Relaxed structures: P42/nmc HfO2(001) on R-3 ZnGeO3(0001)

5 cells of HfO2(001) on 3 of ZnGeO3(0001), with [110] along [1-210]; the film is strained by +2.4% and −1.5% in the plane and +0.1% along its normal. The learned potential PET-MAD placed the film on the substrate, for up to three pairs of terminations. DFT then relaxed up to 6 Å on each side of the interface, with the rest of the substrate held and the rest of the film rigid, and the same atoms of each slab alone.

The interface (24 Ge, 35 Hf, 142 O and 24 Zn atoms), relaxed in r2SCAN+rVV10:
225
Lattice="4.9655 0 0 -2.4827 12.9007 0 0 0 50.4" pbc="T T F"
Zn 0.002 -0.001 7.118
Zn 2.484 4.299 7.118
Zn 0.002 8.599 7.118
O 1.858 0.025 7.395
O 4.014 1.595 7.394
O 1.577 2.681 7.398
O -0.625 4.325 7.395
O 1.531 5.895 7.394
O -0.906 6.981 7.398
O 1.858 8.625 7.395
O -0.952 10.195 7.394
O 1.577 11.281 7.398
Ge -0.001 2.866 8.354
Ge 2.482 7.166 8.354
Ge -0.001 11.466 8.354
Ge 2.482 1.432 8.512
Ge 0 5.733 8.512
Ge 2.483 10.033 8.512
O 0.867 1.595 9.504
O 3.433 2.75 9.506
O 0.666 4.253 9.506
O 3.349 5.896 9.504
O 0.95 7.05 9.506
O 3.148 8.553 9.506
O 0.867 10.196 9.504
O -1.532 11.35 9.506
O 0.666 12.853 9.506
Zn 0.001 -0.001 10.326
Zn 2.483 4.299 10.326
Zn 0.001 8.599 10.326
Zn 0 2.867 11.22
Zn 2.483 7.167 11.22
Zn 0 11.467 11.22
O 1.509 0.121 12.008
O 4.107 1.246 12.008
O 1.833 2.933 12.008
O 3.991 4.421 12.008
O 1.624 5.546 12.008
O -0.65 7.234 12.008
O 1.509 8.721 12.008
O -0.859 9.847 12.008
O 1.833 11.534 12.008
Ge 2.483 1.433 12.916
Ge 0 5.734 12.916
Ge 2.483 10.034 12.916
Ge 0 0 13.213
Ge 2.483 4.3 13.213
Ge 0 8.6 13.213
O 3.342 0.187 14.122
O 0.974 1.313 14.122
O 3.133 2.8 14.122
O 0.859 4.487 14.122
O 3.457 5.613 14.122
O 0.65 7.1 14.122
O -1.624 8.788 14.122
O 0.974 9.913 14.122
O -1.833 11.401 14.122
Zn 0 2.867 14.899
Zn 2.483 7.167 14.899
Zn 0 11.467 14.899
Zn 2.483 1.433 15.826
Zn 0 5.734 15.826
Zn 2.483 10.034 15.826
O 4.316 1.5 16.604
O 1.509 2.988 16.604
O 4.107 4.113 16.604
O 1.833 5.8 16.604
O -0.974 7.288 16.604
O 1.624 8.413 16.604
O -0.65 10.1 16.604
O 1.509 11.588 16.604
O -0.859 12.713 16.604
Ge 0 0 17.512
Ge 2.483 4.3 17.512
Ge 0 8.6 17.512
Ge 0 2.867 17.809
Ge 2.483 7.167 17.809
Ge 0 11.467 17.809
O 0.65 1.367 18.718
O 3.342 3.054 18.718
O 0.974 4.179 18.718
O 3.133 5.667 18.718
O 0.859 7.354 18.718
O -1.509 8.48 18.718
O 0.65 9.967 18.718
O -1.624 11.655 18.718
O 0.974 12.78 18.718
Zn 2.485 1.418 19.485
Zn -0.01 5.71 19.461
Zn 2.484 10.062 19.499
Zn 2.465 4.257 20.388
Zn 0.048 8.601 20.44
Zn 0.026 0.004 20.46
O 1.438 5.837 21.083
O 1.881 0.059 21.16
O 4.033 1.573 21.182
O 1.602 2.689 21.174
O -0.693 4.365 21.153
O -0.92 7.041 21.231
O 1.665 11.239 21.18
O 1.91 8.648 21.427
O -0.859 10.093 21.353
Ge 2.38 7.008 22.079
Ge 0 2.884 22.17
Ge 0.071 11.518 22.223
Ge 2.499 1.46 22.338
Ge -0.095 5.721 22.343
Ge 2.578 10.103 22.472
O 0.597 4.307 23.241
O 3.257 5.884 23.238
O 0.905 6.993 23.243
O -1.513 11.504 23.23
O 3.154 0.023 23.287
O 0.946 1.687 23.322
O 3.449 2.741 23.27
O 1.015 10.335 23.412
Zn 0.016 0.108 23.885
Zn 2.394 4.218 23.867
Zn 0.205 8.656 23.886
O -1.721 8.973 23.936
O 4.542 0.581 25.741
O 1.879 3.453 25.716
O 1.124 8.463 25.667
O -0.778 5.721 25.803
O -0.667 11.072 25.8
Hf 2.901 9.603 25.914
Hf 0.684 2.028 26.6
Hf 0.63 12.198 26.705
Hf 0.28 7.088 26.793
Hf 3.031 4.596 26.91
O -1.311 8.315 27.257
O 1.891 10.761 27.329
O 2.047 0.91 27.506
O 4.327 3.186 27.57
O 1.666 5.864 27.691
O 4.469 0.676 28.282
O 1.859 3.366 28.405
O -0.806 5.906 28.426
O 1.222 8.249 28.408
O -0.378 11.38 28.408
Hf 2.901 7.404 29.146
Hf 3.231 2.042 29.172
Hf 0.647 9.921 29.343
Hf 0.666 4.751 29.425
Hf -1.737 12.479 29.375
O -0.843 8.713 30.158
O 1.949 0.904 30.32
O 4.265 3.408 30.264
O 1.951 6.076 30.344
O 1.973 11.166 30.266
O 4.434 0.807 30.883
O -0.47 5.928 30.95
O 1.733 8.7 30.899
O -0.53 11.155 30.928
O 1.739 3.572 30.965
Hf 0.705 2.094 31.912
Hf 3.188 4.674 31.912
Hf 0.705 7.254 31.912
Hf -1.778 9.834 31.912
Hf 0.705 12.414 31.912
O 1.95 0.806 32.94
O -0.533 3.387 32.94
O 1.95 5.967 32.94
O -0.533 8.547 32.94
O 1.95 11.127 32.94
O 4.433 0.807 33.462
O 1.95 3.387 33.462
O -0.532 5.967 33.462
O 1.95 8.547 33.462
O -0.532 11.127 33.462
Hf 3.188 2.094 34.491
Hf 0.705 4.674 34.491
Hf 3.188 7.254 34.491
Hf 0.705 9.834 34.491
Hf -1.778 12.415 34.491
O 1.95 0.801 35.519
O -0.532 3.382 35.519
O 1.95 5.962 35.519
O -0.532 8.542 35.519
O 1.95 11.122 35.519
O 4.432 0.802 36.041
O 1.949 3.382 36.041
O -0.534 5.963 36.041
O 1.949 8.543 36.041
O -0.534 11.123 36.041
Hf 0.705 2.094 37.07
Hf 3.188 4.674 37.07
Hf 0.705 7.254 37.07
Hf -1.778 9.834 37.07
Hf 0.705 12.414 37.07
O 1.96 0.816 38.072
O -0.523 3.396 38.072
O 1.96 5.976 38.072
O -0.523 8.556 38.072
O 1.96 11.137 38.072
O 4.441 0.811 38.69
O 1.958 3.391 38.69
O -0.524 5.971 38.69
O 1.958 8.551 38.69
O -0.524 11.132 38.69
Hf 3.181 2.086 39.679
Hf 0.698 4.666 39.679
Hf 3.181 7.246 39.679
Hf 0.698 9.826 39.679
Hf -1.784 12.406 39.679
O 1.958 0.782 40.642
O -0.524 3.362 40.642
O 1.958 5.942 40.642
O -0.524 8.522 40.642
O 1.958 11.102 40.642
O 4.443 0.777 41.393
O 1.96 3.357 41.393
O -0.523 5.937 41.393
O 1.96 8.517 41.393
O -0.523 11.097 41.393
Hf 0.713 2.071 42.316
Hf 3.196 4.651 42.316
Hf 0.713 7.231 42.316
Hf -1.769 9.811 42.316
Hf 0.713 12.391 42.316
O 1.957 0.781 43.25
O -0.526 3.361 43.25
O 1.957 5.941 43.25
O -0.526 8.521 43.25
O 1.957 11.101 43.25

The strained slab of P42/nmc HfO2(001) alone (35 Hf and 70 O atoms), relaxed in r2SCAN+rVV10:
105
Lattice="4.9655 0 0 -2.4827 12.9007 0 0 0 30.72" pbc="T T F"
O 4.033 0.306 6.593
O 1.551 2.886 6.592
O -0.932 5.467 6.593
O 1.55 8.047 6.592
O -0.933 10.627 6.592
Hf 0.271 1.577 7.505
Hf 2.754 4.157 7.503
Hf 0.271 6.738 7.505
Hf 2.753 9.317 7.504
Hf 0.27 11.898 7.505
O 1.655 0.433 8.404
O 4.138 3.013 8.403
O 1.655 5.592 8.403
O -0.828 8.174 8.404
O 1.654 10.752 8.403
O 4.26 0.613 9.265
O 1.777 3.193 9.264
O -0.705 5.775 9.266
O 1.776 8.352 9.264
O -0.706 10.934 9.265
Hf 3.198 2.084 10.21
Hf 0.716 4.663 10.21
Hf 3.198 7.244 10.211
Hf 0.715 9.823 10.209
Hf -1.767 12.405 10.211
O 1.941 0.777 11.186
O -0.543 3.357 11.186
O 1.939 5.937 11.186
O -0.543 8.518 11.186
O 1.939 11.097 11.185
O 4.432 0.79 11.807
O 1.948 3.372 11.807
O -0.536 5.953 11.807
O 1.948 8.531 11.807
O -0.536 11.113 11.807
Hf 0.693 2.094 12.806
Hf 3.176 4.674 12.806
Hf 0.693 7.254 12.806
Hf -1.79 9.834 12.806
Hf 0.693 12.414 12.806
O 1.938 0.807 13.835
O -0.545 3.387 13.835
O 1.938 5.967 13.835
O -0.545 8.547 13.835
O 1.938 11.127 13.835
O 4.421 0.807 14.357
O 1.938 3.387 14.357
O -0.544 5.967 14.357
O 1.938 8.547 14.357
O -0.544 11.127 14.357
Hf 3.176 2.094 15.385
Hf 0.693 4.674 15.385
Hf 3.176 7.255 15.385
Hf 0.693 9.835 15.385
Hf -1.789 12.415 15.385
O 1.938 0.802 16.414
O -0.544 3.382 16.414
O 1.938 5.962 16.414
O -0.544 8.542 16.414
O 1.938 11.122 16.414
O 4.42 0.803 16.935
O 1.937 3.383 16.935
O -0.546 5.963 16.935
O 1.937 8.543 16.935
O -0.546 11.123 16.935
Hf 0.693 2.094 17.964
Hf 3.176 4.674 17.964
Hf 0.693 7.254 17.964
Hf -1.79 9.834 17.964
Hf 0.693 12.414 17.964
O 1.948 0.816 18.967
O -0.535 3.397 18.967
O 1.948 5.977 18.967
O -0.535 8.557 18.967
O 1.948 11.137 18.967
O 4.429 0.811 19.584
O 1.946 3.391 19.584
O -0.536 5.972 19.584
O 1.946 8.552 19.584
O -0.536 11.132 19.584
Hf 3.169 2.086 20.573
Hf 0.686 4.666 20.573
Hf 3.169 7.246 20.573
Hf 0.686 9.826 20.573
Hf -1.796 12.406 20.573
O 1.946 0.782 21.537
O -0.536 3.362 21.537
O 1.946 5.942 21.537
O -0.536 8.522 21.537
O 1.946 11.102 21.537
O 4.431 0.777 22.287
O 1.948 3.357 22.287
O -0.535 5.937 22.287
O 1.948 8.517 22.287
O -0.535 11.097 22.287
Hf 0.701 2.071 23.21
Hf 3.184 4.651 23.21
Hf 0.701 7.231 23.21
Hf -1.781 9.811 23.21
Hf 0.701 12.391 23.21
O 1.945 0.781 24.145
O -0.538 3.361 24.145
O 1.945 5.941 24.145
O -0.538 8.521 24.145
O 1.945 11.102 24.145
